Relaxed structures: Fm-3m Ca(111) on Fm-3m ThO2(111)

7 cells of Ca(111) on 7 of ThO2(111), with [1-32] along [2-31]; the film is strained by +0.6% and +0.6% in the plane and −0.1% along its normal. The learned potential PET-MAD placed the film on the substrate, for up to three pairs of terminations. DFT then relaxed up to 6 Å on each side of the interface, with the rest of the substrate held and the rest of the film rigid, and the same atoms of each slab alone.

The interface (Ca28O84Th42), relaxed in r2SCAN+rVV10:
154
Lattice="-1.9762 10.2688 0 -7.9049 -6.8458 0 0 0 43.2" pbc="T T F"
O -5.933 -3.422 6.834
O -7.909 0.001 6.834
O -3.957 0.001 6.834
O -0.005 0.001 6.834
O -5.933 3.424 6.834
O -1.981 3.424 6.834
O -3.957 6.847 6.834
Th -7.908 -2.283 7.569
Th -3.955 -2.283 7.569
Th -5.931 1.14 7.569
Th -1.979 1.14 7.569
Th -7.908 4.563 7.569
Th -3.955 4.563 7.569
Th -1.979 7.986 7.569
O -7.906 -4.561 8.41
O -5.93 -1.138 8.41
O -1.977 -1.138 8.41
O -7.906 2.284 8.41
O -3.954 2.284 8.41
O -5.93 5.707 8.41
O -1.977 5.707 8.41
O -7.905 -2.282 9.92
O -3.952 -2.282 9.92
O -5.928 1.141 9.92
O -1.976 1.14 9.92
O -7.905 4.563 9.92
O -3.952 4.563 9.92
O -1.976 7.986 9.92
Th -7.907 -4.564 10.738
Th -5.931 -1.141 10.738
Th -1.978 -1.141 10.738
Th -7.907 2.282 10.738
Th -3.955 2.282 10.738
Th -5.931 5.705 10.738
Th -1.978 5.705 10.738
O -5.929 -3.423 11.555
O -7.905 0 11.555
O -3.952 0 11.555
O 0 0 11.555
O -5.929 3.423 11.555
O -1.976 3.423 11.555
O -3.952 6.846 11.555
O -7.905 -4.564 13.168
O -5.929 -1.141 13.168
O -1.976 -1.141 13.168
O -7.905 2.282 13.168
O -3.952 2.282 13.168
O -5.929 5.705 13.168
O -1.976 5.705 13.168
Th -5.929 -3.423 13.975
Th -7.905 0 13.975
Th -3.952 0 13.975
Th 0 0 13.975
Th -5.929 3.423 13.975
Th -1.976 3.423 13.975
Th -3.952 6.846 13.975
O -7.905 -2.282 14.782
O -3.952 -2.282 14.782
O -5.929 1.141 14.782
O -1.976 1.141 14.782
O -7.905 4.564 14.782
O -3.952 4.564 14.782
O -1.976 7.987 14.782
O -5.929 -3.423 16.396
O -7.905 0 16.396
O -3.952 0 16.396
O 0 0 16.396
O -5.929 3.423 16.396
O -1.976 3.423 16.396
O -3.952 6.846 16.396
Th -7.905 -2.282 17.202
Th -3.952 -2.282 17.202
Th -5.929 1.141 17.202
Th -1.976 1.141 17.202
Th -7.905 4.564 17.202
Th -3.952 4.564 17.202
Th -1.976 7.987 17.202
O -7.905 -4.564 18.009
O -5.929 -1.141 18.009
O -1.976 -1.141 18.009
O -7.905 2.282 18.009
O -3.952 2.282 18.009
O -5.929 5.705 18.009
O -1.976 5.705 18.009
O -7.903 -2.283 19.625
O -3.951 -2.282 19.625
O -5.927 1.14 19.625
O -1.974 1.14 19.625
O -7.903 4.563 19.625
O -3.95 4.562 19.625
O -1.974 7.987 19.625
Th -7.903 -4.565 20.43
Th -5.927 -1.142 20.43
Th -1.975 -1.142 20.429
Th -7.903 2.281 20.43
Th -3.95 2.28 20.43
Th -5.926 5.703 20.43
Th -1.974 5.704 20.43
O -5.926 -3.425 21.247
O -7.902 0.001 21.248
O -3.952 -0.001 21.248
O -9.88 3.422 21.248
O -5.926 3.42 21.248
O -1.973 3.423 21.248
O -3.951 6.845 21.245
O -7.901 -4.568 22.829
O -5.926 -1.143 22.826
O -1.976 -1.137 22.826
O -7.902 2.281 22.827
O -3.949 2.28 22.828
O -5.928 5.697 22.827
O -1.967 5.704 22.828
Th -5.921 -3.427 23.636
Th -7.904 0.005 23.637
Th -3.955 -0.005 23.636
Th -0.003 -0.003 23.635
Th -5.92 3.419 23.637
Th -1.972 3.429 23.636
Th -3.951 6.846 23.638
O -3.947 -2.289 24.445
O -3.943 4.564 24.45
O -1.979 7.987 24.448
O -7.89 -2.284 24.455
O -5.925 1.136 24.453
O -1.98 1.146 24.46
O -7.901 4.55 24.462
Ca -7.803 -2.278 26.744
Ca -2.039 1.228 26.744
Ca -7.939 4.464 26.745
Ca -3.923 -2.33 26.764
Ca -5.93 1.132 26.767
Ca -3.928 4.61 26.765
Ca -2.028 7.982 26.763
Ca -3.948 6.839 30.045
Ca -5.613 -4.748 30.129
Ca -5.111 -0.948 30.055
Ca -1.29 0.382 30.129
Ca -8.131 1.466 30.056
Ca -4.536 2.872 30.05
Ca -0.991 4.34 30.133
Ca -7.938 -4.572 33.245
Ca -4.268 -3.106 33.245
Ca -7.374 -0.661 33.245
Ca -3.704 0.806 33.245
Ca -6.809 3.251 33.245
Ca -3.139 4.718 33.245
Ca -2.574 8.63 33.245
Ca -6.533 -2.779 36.381
Ca -2.863 -1.312 36.381
Ca -5.969 1.133 36.381
Ca -2.299 2.599 36.381
Ca -9.074 3.577 36.381
Ca -5.404 5.044 36.381
Ca -1.734 6.511 36.381

The strained slab of Fm-3m Ca(111) alone (Ca28), relaxed in r2SCAN+rVV10:
28
Lattice="-1.9762 10.2688 0 -7.9049 -6.8458 0 0 0 23.04" pbc="T T F"
Ca -6.493 -2.764 6.797
Ca -2.825 -1.298 6.8
Ca -5.93 1.146 6.799
Ca -2.26 2.613 6.801
Ca -9.036 3.592 6.799
Ca -5.367 5.059 6.8
Ca -1.696 6.523 6.801
Ca -5.647 -4.889 9.916
Ca -5.079 -0.978 9.918
Ca -1.41 0.486 9.919
Ca -8.183 1.468 9.917
Ca -4.513 2.934 9.918
Ca -0.846 4.4 9.92
Ca -3.95 6.844 9.919
Ca -7.909 -4.58 13.107
Ca -4.239 -3.113 13.107
Ca -7.345 -0.668 13.107
Ca -3.675 0.799 13.107
Ca -6.78 3.244 13.107
Ca -3.11 4.711 13.107
Ca -2.545 8.623 13.107
Ca -6.504 -2.787 16.243
Ca -2.834 -1.32 16.243
Ca -5.94 1.125 16.243
Ca -2.27 2.592 16.243
Ca -9.045 3.57 16.243
Ca -5.375 5.037 16.243
Ca -1.705 6.504 16.243
